Relaxed point defects in Ag2GeTe2S (Cmc21)

Each is one defect in a periodic cell, named by the atoms that it adds and removes. Nearby atoms may have rearranged, and its site needn't be the most stable one. Unless it was free, the lattice is the bulk crystal's, which may come from another functional.

Ag in place of one S atom (Ag17Ge8S7Te16, charge -3), relaxed in r2SCAN:
48
Lattice="0 -7.4009 6.8621 0 -7.4009 -6.8621 13.2081 0 0" pbc="T T T"
Te 11.193 -6.019 -4.555
S 6.599 -6.36 -4.341
Te 2.099 -5.951 -4.274
S 0.087 -9.921 -4.195
Te 4.482 -9.712 -4.24
Te 8.68 -9.72 -4.246
Ag 11.193 -8.542 -3.5
Ag 8.738 -5.175 -3.506
Ge 6.583 -8.511 -3.404
Ag 4.621 -5.058 -3.359
Ge 13.172 -4.758 -3.366
Ag 2.082 -8.549 -3.309
Ag 11.852 -4.343 -1.25
S 6.556 -8.372 -1.078
S 0.215 -11.985 -1.029
S 6.578 -1.119 -0.94
Te 4.53 -12.425 -0.773
Te 10.965 -8.921 -0.77
Te 9.214 -5.188 -0.76
Te 8.691 -12.552 -0.698
Te 4.084 -5.272 -0.667
Te 2.074 -1.394 -0.741
Te 2.017 -8.283 -0.559
Te 11.32 -1.551 -0.572
Ag 11.449 -13.535 -0.435
Ag 4.545 -2.548 -0.204
Ag 8.583 -2.527 -0.177
Ag 2.009 -13.518 -0.125
Ag 4.568 -9.663 -0.065
Ge 6.579 -6.076 -0.095
Ge 0.033 -9.863 -0.049
Ag 8.315 -9.855 0.031
Ag 1.07 -5.546 0.014
Ge 6.566 -13.765 0.051
Ge 0.277 -3.003 0.292
Ag 11.472 -6.51 0.426
S 0.013 -10.078 2.263
S 6.604 -6.454 2.462
Te 4.499 -9.758 2.733
Te 2.114 -5.982 2.682
Te 8.729 -9.754 2.781
Te 11.136 -5.973 3.076
Ag 4.732 -4.981 3.306
Ag 1.836 -8.704 3.366
Ag 8.388 -4.95 3.406
Ag 11.375 -8.836 3.503
Ge 6.601 -8.483 3.495
Ge 0.103 -4.649 3.522

Ag in place of one S atom (Ag17Ge8S7Te16, charge -2, atomic moments summing to 0.6 μB), loosely relaxed in r2SCAN:
48
Lattice="0 -7.4009 6.8621 0 -7.4009 -6.8621 13.2081 0 0" pbc="T T T"
Te 11.158 -6.047 -4.619
S 6.598 -6.35 -4.394
S 0.105 -9.914 -4.179
Te 4.464 -9.682 -4.222
Te 8.71 -9.691 -4.241
Te 2.108 -5.919 -4.233
Ag 8.71 -5.114 -3.589
Ag 11.236 -8.526 -3.497
Ge 6.589 -8.498 -3.449
Ag 4.666 -5.002 -3.388
Ge 13.121 -4.797 -3.39
Ag 2.056 -8.514 -3.282
Ag 11.895 -4.358 -1.24
S 6.582 -8.439 -1.074
S 0.209 -11.993 -0.99
S 6.562 -1.072 -0.969
Te 4.49 -12.44 -0.798
Te 10.971 -8.954 -0.788
Te 9.023 -5.099 -0.806
Te 8.699 -12.573 -0.715
Te 4.33 -5.247 -0.675
Te 2.086 -1.453 -0.721
Te 11.3 -1.643 -0.567
Ag 11.449 -13.617 -0.492
Te 2.024 -8.31 -0.542
Ag 4.597 -2.52 -0.167
Ag 2.001 -13.574 -0.072
Ag 4.582 -9.71 -0.061
Ge 6.666 -6.25 -0.076
Ag 8.53 -2.422 -0.139
Ge 6.553 -13.74 0.015
Ge 0.033 -9.865 -0.013
Ag 8.342 -9.906 0.044
Ag 0.948 -5.663 0.134
Ge 0.297 -3.061 0.335
Ag 11.214 -6.532 0.404
S 0.01 -10.082 2.293
S 6.634 -6.411 2.439
Te 4.479 -9.72 2.731
Te 2.147 -5.975 2.697
Te 8.753 -9.702 2.779
Te 11.157 -5.924 3.044
Ag 4.755 -4.947 3.298
Ag 1.821 -8.684 3.391
Ag 8.415 -4.915 3.405
Ag 11.407 -8.737 3.499
Ge 6.602 -8.466 3.457
Ge 0.14 -4.631 3.554

Ag in place of one Te atom (Ag17Ge8S8Te15, charge +1), loosely relaxed in r2SCAN:
48
Lattice="0 -7.4009 6.8621 0 -7.4009 -6.8621 13.2081 0 0" pbc="T T T"
S 6.722 -6.384 -4.473
S 13.155 -10.059 -4.393
Te 4.518 -9.668 -4.287
Te 8.757 -9.722 -4.17
Te 11.205 -5.95 -4.063
Ge 6.645 -8.486 -3.479
Ag 2.003 -9.04 -3.356
Ag 11.291 -8.62 -3.437
Ge 0.294 -4.983 -3.392
Ag 8.568 -4.906 -3.443
Ag 5.218 -4.778 -3.303
Ag 2.451 -6.182 -2.581
S 13.161 -12.108 -0.977
S 6.571 -8.46 -1.047
S 12.958 -4.68 -0.949
Te 8.714 -12.484 -0.724
Te 4.441 -12.439 -0.669
Te 11.03 -8.833 -0.699
Te 2.103 -8.681 -0.667
Te 4.344 -5.136 -0.726
Te 8.651 -5.069 -0.693
Te 11.033 -1.329 -0.724
Ag 1.928 -13.568 -0.559
Te 2.082 -1.471 -0.595
Ag 4.738 -2.413 -0.178
Ge 6.549 -6.368 -0.051
Ag 8.467 -2.363 -0.063
Ge 6.589 -13.69 -0.022
Ge 13.175 -9.993 0.039
Ag 4.69 -9.761 0.017
Ag 8.426 -9.839 -0.012
Ag 11.286 -13.496 0.069
Ag 11.179 -6.185 0.078
Ag 1.501 -6.058 0.145
Ge 13.092 -2.62 0.053
S 0.123 -10.183 2.39
S 6.56 -6.345 2.371
Te 8.775 -9.633 2.713
Te 4.439 -9.682 2.76
Te 11.039 -6.057 2.823
Te 2.107 -5.98 2.799
Ag 11.491 -8.766 3.398
Ge 6.606 -8.452 3.375
Ag 8.432 -4.967 3.391
Ag 4.724 -4.915 3.424
Ag 1.817 -8.667 3.501
Ge 13.143 -4.773 3.459
S 6.594 -8.379 5.798

Ge in place of one S atom (Ag16Ge9S7Te16, charge -2), relaxed in r2SCAN:
48
Lattice="0 -7.4009 6.8621 0 -7.4009 -6.8621 13.2081 0 0" pbc="T T T"
S 0.014 -9.992 -4.371
S 6.618 -6.326 -4.377
Te 11.146 -5.952 -4.262
Te 2.08 -5.936 -4.258
Te 4.486 -9.663 -4.191
Te 8.726 -9.658 -4.217
Ag 1.943 -8.565 -3.454
Ag 11.278 -8.583 -3.485
Ag 4.629 -5.006 -3.494
Ag 8.612 -5.014 -3.472
Ge 6.608 -8.454 -3.433
Ge 0.003 -4.732 -3.246
S 13.2 -12.085 -1.057
S 6.589 -8.362 -1.043
Ge 13.202 -5.066 -0.776
Te 4.491 -12.531 -0.704
Te 8.712 -12.483 -0.683
Te 2.183 -8.884 -0.71
Te 11.035 -8.875 -0.745
Te 4.352 -5.135 -0.74
Te 8.879 -5.126 -0.71
Te 2.045 -1.37 -0.655
Te 11.13 -1.376 -0.694
Ag 1.84 -13.484 -0.109
Ag 11.336 -13.495 -0.131
Ag 4.601 -2.446 -0.11
Ag 8.56 -2.431 -0.138
Ge 6.61 -13.747 0.026
Ge 13.206 -10.006 0
Ag 4.814 -9.853 0.002
Ag 8.403 -9.797 -0.006
Ge 6.614 -6.192 -0.04
Ag 11.222 -6.254 0.14
Ag 1.997 -6.242 0.097
Ge 13.189 -2.774 0.072
S 0.013 -10.076 2.362
S 6.62 -6.366 2.441
Te 4.467 -9.675 2.74
Te 8.742 -9.682 2.734
Te 2.155 -5.989 2.842
Te 11.053 -5.998 2.878
Ag 11.383 -8.739 3.423
Ag 4.785 -4.908 3.413
Ag 8.434 -4.892 3.428
Ge 0.005 -4.718 3.411
Ag 1.831 -8.72 3.459
Ge 6.607 -8.453 3.454
S 6.574 -8.471 5.866

Ge in place of one S atom (Ag16Ge9S7Te16, charge -1, atomic moments summing to 0.6 μB), relaxed in r2SCAN:
48
Lattice="0 -7.4009 6.8621 0 -7.4009 -6.8621 13.2081 0 0" pbc="T T T"
S 6.622 -6.324 -4.431
S 0.013 -9.971 -4.348
Te 4.483 -9.673 -4.177
Te 8.724 -9.66 -4.207
Te 2.081 -5.931 -4.236
Te 11.142 -5.948 -4.231
Ag 1.96 -8.566 -3.465
Ag 11.26 -8.588 -3.485
Ge 6.605 -8.447 -3.461
Ag 4.641 -5.002 -3.524
Ag 8.599 -5.002 -3.495
Ge 0 -4.716 -3.246
S 13.194 -12.1 -1.034
S 6.591 -8.401 -1.032
Te 11.025 -8.915 -0.754
Te 4.453 -5.095 -0.754
Ge 13.2 -5.075 -0.755
Te 4.478 -12.498 -0.705
Te 8.73 -12.494 -0.696
Te 2.175 -8.906 -0.732
Te 8.772 -5.101 -0.725
Te 2.063 -1.397 -0.66
Te 11.126 -1.432 -0.697
Ag 1.85 -13.509 -0.101
Ag 11.337 -13.548 -0.106
Ag 4.639 -2.407 -0.091
Ag 8.532 -2.404 -0.12
Ge 6.604 -13.72 -0.003
Ge 13.201 -10.012 0.014
Ag 4.796 -9.838 0.03
Ag 8.4 -9.825 0.021
Ge 6.608 -6.275 -0.03
Ag 2.061 -6.277 0.086
Ag 11.161 -6.305 0.116
Ge 13.205 -2.769 0.11
S 0.009 -10.057 2.375
S 6.624 -6.344 2.409
Te 4.459 -9.672 2.764
Te 8.747 -9.673 2.751
Te 2.146 -5.96 2.824
Te 11.068 -5.969 2.848
Ag 11.381 -8.697 3.422
Ge 6.606 -8.451 3.426
Ag 4.782 -4.919 3.419
Ag 8.45 -4.896 3.426
Ge 0.004 -4.695 3.436
Ag 1.832 -8.685 3.453
S 6.581 -8.434 5.853

Ge in place of one Te atom (Ag16Ge9S8Te15, charge -2), loosely relaxed in r2SCAN:
48
Lattice="0 -7.4009 6.8621 0 -7.4009 -6.8621 13.2081 0 0" pbc="T T T"
S 0.047 -9.912 -4.511
S 6.634 -6.375 -4.386
Ge 2.274 -6.052 -4.215
Te 4.446 -9.696 -4.079
Te 8.745 -9.752 -4.038
Te 11.135 -5.914 -4.037
Ag 4.558 -5.097 -3.609
Ge 0.241 -4.873 -3.591
Ag 11.332 -8.616 -3.501
Ag 1.871 -8.457 -3.485
Ge 6.604 -8.502 -3.419
Ag 8.479 -4.908 -3.428
S 6.596 -8.389 -1.018
S 0.072 -4.639 -1.001
Te 4.41 -5.125 -0.856
S 0.098 -12.173 -0.8
Te 11.095 -1.371 -0.751
S 6.617 -1.128 -0.784
Te 8.732 -12.57 -0.728
Te 4.541 -12.531 -0.7
Te 2.141 -8.794 -0.747
Te 11.151 -8.809 -0.733
Te 8.807 -5.131 -0.724
Te 2.135 -1.318 -0.707
Ag 8.531 -9.844 -0.159
Ge 6.591 -6.216 -0.067
Ag 4.731 -9.804 0.006
Ag 1.851 -6.14 0.05
Ag 11.514 -6.114 0.016
Ge 0.017 -2.575 0.02
Ag 4.617 -2.502 0.011
Ge 6.632 -13.819 0.063
Ag 1.97 -13.479 0.135
Ag 11.329 -13.53 0.073
Ge 0.047 -10.044 0.079
Ag 8.591 -2.464 0.056
S 6.497 -6.331 2.276
S 13.188 -10.051 2.43
Te 8.612 -9.693 2.619
Te 11.018 -6.035 2.721
Te 4.385 -9.819 2.756
Te 2.031 -5.952 2.798
Ag 11.187 -8.757 3.339
Ag 1.872 -8.661 3.394
Ag 8.426 -5.11 3.366
Ag 4.643 -4.999 3.391
Ge 6.497 -8.433 3.471
Ge 13.091 -4.663 3.54

Ge in place of one Ag atom (Ag15Ge9S8Te16, charge +3), relaxed in r2SCAN:
48
Lattice="0 -7.4009 6.8621 0 -7.4009 -6.8621 13.2081 0 0" pbc="T T T"
S 6.593 -6.402 -4.424
Te 8.744 -9.719 -4.092
Te 4.444 -9.717 -4.036
Te 2.125 -6.021 -4.027
Te 10.99 -6.005 -4.016
Ag 1.82 -8.771 -3.451
Ag 11.334 -8.71 -3.473
Ge 6.609 -8.513 -3.402
Ag 4.829 -4.975 -3.397
Ag 8.369 -4.936 -3.365
Ge 13.082 -4.695 -3.428
S 0.021 -4.617 -1.068
S 6.577 -8.422 -0.975
Te 4.413 -12.5 -0.781
Te 10.986 -1.295 -0.772
S 0.283 -12.268 -0.699
Te 11.146 -9.02 -0.729
Te 2.171 -8.816 -0.725
Te 4.475 -5.051 -0.694
Te 2.137 -1.198 -0.708
Te 8.694 -12.51 -0.647
Te 8.738 -5.117 -0.643
Ag 1.892 -6.128 -0.32
Ag 11.316 -6.253 -0.216
Ag 4.698 -9.797 0.03
Ag 8.472 -9.809 -0.029
Ge 6.592 -6.33 0.044
Ge 13.1 -2.484 -0.045
Ag 8.464 -2.428 0.024
Ge 6.62 -13.826 0.065
Ag 11.447 -13.52 0.137
Ag 4.721 -2.39 0.099
Ge 2.069 -13.468 0.187
Ge 0.111 -10.053 0.161
S 13.188 -2.662 2.308
S 0.032 -9.977 2.541
S 6.601 -6.384 2.457
Te 2.129 -5.991 2.451
Te 11.017 -5.954 2.567
Te 8.723 -9.72 2.717
Te 4.455 -9.738 2.772
Ge 13.205 -4.835 3.163
Ag 4.622 -5.03 3.26
Ag 11.24 -8.571 3.351
Ag 1.984 -8.542 3.396
Ge 6.6 -8.505 3.426
Ag 8.478 -4.999 3.482
S 6.575 -8.474 5.864

Ge in place of one Ag atom (Ag15Ge9S8Te16, charge +1), relaxed in r2SCAN:
48
Lattice="0 -7.4009 6.8621 0 -7.4009 -6.8621 13.2081 0 0" pbc="T T T"
S 6.634 -6.411 -4.399
Te 2.186 -6.018 -4.206
Te 8.762 -9.716 -4.121
Te 11.07 -5.976 -4.126
Te 4.491 -9.755 -4.032
Ag 1.879 -8.69 -3.46
Ge 0.002 -4.73 -3.537
Ag 11.326 -8.66 -3.443
Ge 6.631 -8.522 -3.382
Ag 4.796 -4.95 -3.45
Ag 8.471 -4.955 -3.417
S 12.928 -11.908 -1.089
S 0.039 -4.678 -1.093
S 6.568 -8.488 -0.967
Te 4.414 -12.626 -0.651
Te 8.695 -12.511 -0.704
Te 2.083 -8.714 -0.719
Te 10.982 -8.659 -0.701
Te 4.457 -5.149 -0.719
Te 8.702 -5.108 -0.682
Te 11.086 -1.371 -0.74
Te 2.354 -1.641 -0.579
Ge 1.874 -13.707 -0.14
Ag 11.356 -6.006 -0.08
Ag 11.306 -13.518 -0.003
Ge 13.116 -9.862 -0.033
Ag 4.592 -9.847 -0.034
Ag 8.486 -9.839 -0.018
Ge 6.581 -6.367 0.005
Ag 1.849 -6.056 0.034
Ge 0.006 -2.592 -0.032
Ag 8.493 -2.424 -0.005
Ge 6.627 -13.787 0.065
Ag 5.11 -2.617 0.176
S 0.049 -9.997 2.408
S 6.592 -6.38 2.433
S 13.188 -2.625 2.395
Te 4.455 -9.695 2.733
Te 8.755 -9.699 2.727
Te 11.059 -5.975 2.672
Te 2.066 -5.964 2.78
Ag 11.346 -8.637 3.385
Ge 6.611 -8.5 3.398
Ag 4.672 -5.063 3.444
Ag 8.497 -5.001 3.403
Ge 13.133 -4.699 3.431
Ag 1.919 -8.615 3.568
S 6.636 -8.438 5.845
